Relaxed structures: KAuS3

One point defect at a time was put into KAuS3: S vacancy (4-fold site); K vacancy. The perfect cell has 30 atoms. Its lattice was held, and the atoms relaxed.

A neutral S vacancy (4-fold site) in KAuS3 (C2/c), 30-atom cell, relaxed in r2SCAN:
29
Lattice="-1.6145 -6.0168 -7.083 -1.6145 6.0168 -7.083 7.9924 0 -6.9595" pbc="T T T"
S 4.956 1.479 -18.784
S 2.331 -1.102 -17.071
S 3.542 -2.297 -15.832
K 3.425 1.811 -15.829
S 4.753 -0.995 -14.717
S 1.237 0.991 -13.541
S 5.177 -5.154 -13.201
Au -0.914 1.107 -12.668
K 2.62 -1.765 -12.483
Au 5.898 1.005 -12.359
S 2.539 2.219 -12.436
Au 3.077 -5.044 -12.264
K 6.44 4.269 -11.867
S 3.847 1.014 -11.313
S 0.687 -0.89 -10.098
S 7.089 -0.765 -9.845
S 1.915 -2.164 -8.966
S -1.342 3.829 -8.979
Au -1.29 -0.835 -8.946
Au 1.945 5.023 -8.868
K 2.006 1.765 -8.806
K -0.944 -4.188 -8.695
Au 5.096 -0.784 -8.72
S 3.083 -1.028 -7.652
S -0.032 4.871 -7.716
S -0.042 1.001 -6.449
S 1.284 2.252 -5.396
K 1.228 -1.689 -5.098
S 2.589 1.096 -4.217

A neutral S vacancy (4-fold site) in KAuS3 (C2/c), 30-atom cell, relaxed in PBEsol:
29
Lattice="-1.4418 -5.9115 -6.8756 -1.4418 5.9115 -6.8756 7.9718 0 -6.9459" pbc="T T T"
S 5.272 1.347 -18.382
S 2.574 -1.023 -16.747
S 3.79 -2.231 -15.5
Au 0.632 -0.89 -15.547
K 3.706 1.82 -15.498
S 5.009 -0.922 -14.384
S 1.489 0.966 -13.29
S 5.306 -5.074 -13.038
Au -0.622 0.994 -12.349
K 2.842 -1.749 -12.225
Au 6.034 0.879 -12.154
S 2.769 2.193 -12.147
Au 3.258 -5.033 -12.01
K 6.45 4.117 -11.745
S 4.052 0.967 -10.999
S 0.839 -0.857 -9.934
S 7.094 -0.746 -9.82
S 2.065 -2.111 -8.763
Au -1.077 -0.742 -8.705
S -1.142 3.753 -8.732
Au 5.179 -0.687 -8.587
K 2.11 1.769 -8.64
K -0.797 -4.081 -8.51
S 0.147 4.833 -7.456
S 3.219 -0.949 -7.446
S 0.043 0.94 -6.371
S 1.349 2.203 -5.288
K 1.296 -1.694 -5.013
S 2.648 1.04 -4.099

A neutral K vacancy in KAuS3 (C2/c), 30-atom cell, relaxed in r2SCAN:
29
Lattice="-1.6145 -6.0168 -7.083 -1.6145 6.0168 -7.083 7.9924 0 -6.9595" pbc="T T T"
Au 0.453 -0.85 -15.935
K 3.202 1.623 -15.924
S 3.608 -2.491 -15.763
S -1.524 -0.253 -14.938
S 4.762 -1.095 -14.709
S 1.478 0.735 -13.39
S 4.865 -5.129 -13.276
Au 6.048 0.952 -12.422
K 2.779 -2.01 -12.323
S 2.779 1.969 -12.323
Au -0.49 0.952 -12.225
S 5.877 -3.705 -12.132
K 6.58 4.307 -11.903
S 4.079 0.735 -11.256
S -2.386 1.331 -10.987
S 3.977 4.586 -9.985
S 0.795 -1.095 -9.938
S 7.081 -0.253 -9.708
S 1.95 -2.491 -8.883
Au -1.218 -1.057 -8.844
S -1.218 4.525 -8.844
Au 5.104 -0.85 -8.712
K 2.355 1.623 -8.722
S 3.195 -1.431 -7.579
S -0.049 1.331 -6.7
K 0.592 -1.71 -5.661
S 1.294 2.312 -5.431
Au 4.393 0.754 -5.24
S 2.306 0.888 -4.287

A neutral K vacancy in KAuS3 (C2/c), 30-atom cell, relaxed in PBEsol:
29
Lattice="-1.4418 -5.9115 -6.8756 -1.4418 5.9115 -6.8756 7.9718 0 -6.9459" pbc="T T T"
S 2.611 -1.295 -16.741
K 3.565 1.679 -15.612
Au 0.757 -0.717 -15.535
S 3.843 -2.396 -15.44
S 5.007 -1.01 -14.357
S -1.192 -0.263 -14.426
S 4.976 -5.073 -13.159
S 1.72 0.732 -13.205
Au 6.151 0.804 -12.173
K 2.968 -1.977 -12.073
S 2.968 1.978 -12.073
S 6.04 -3.686 -11.995
Au -0.215 0.804 -11.974
K 6.582 4.139 -11.766
S 4.216 0.732 -10.942
S -2.059 1.168 -10.668
S 0.929 -1.01 -9.789
S 7.128 -0.263 -9.72
S 2.093 -2.396 -8.706
Au -1.018 -0.927 -8.6
Au 5.18 -0.717 -8.612
S -1.018 4.39 -8.6
K 2.371 1.679 -8.535
S 3.325 -1.295 -7.406
S 0.023 1.168 -6.533
K 0.796 -1.773 -5.505
S 1.338 2.226 -5.276
Au 4.41 0.677 -5.198
S 2.402 0.838 -4.112
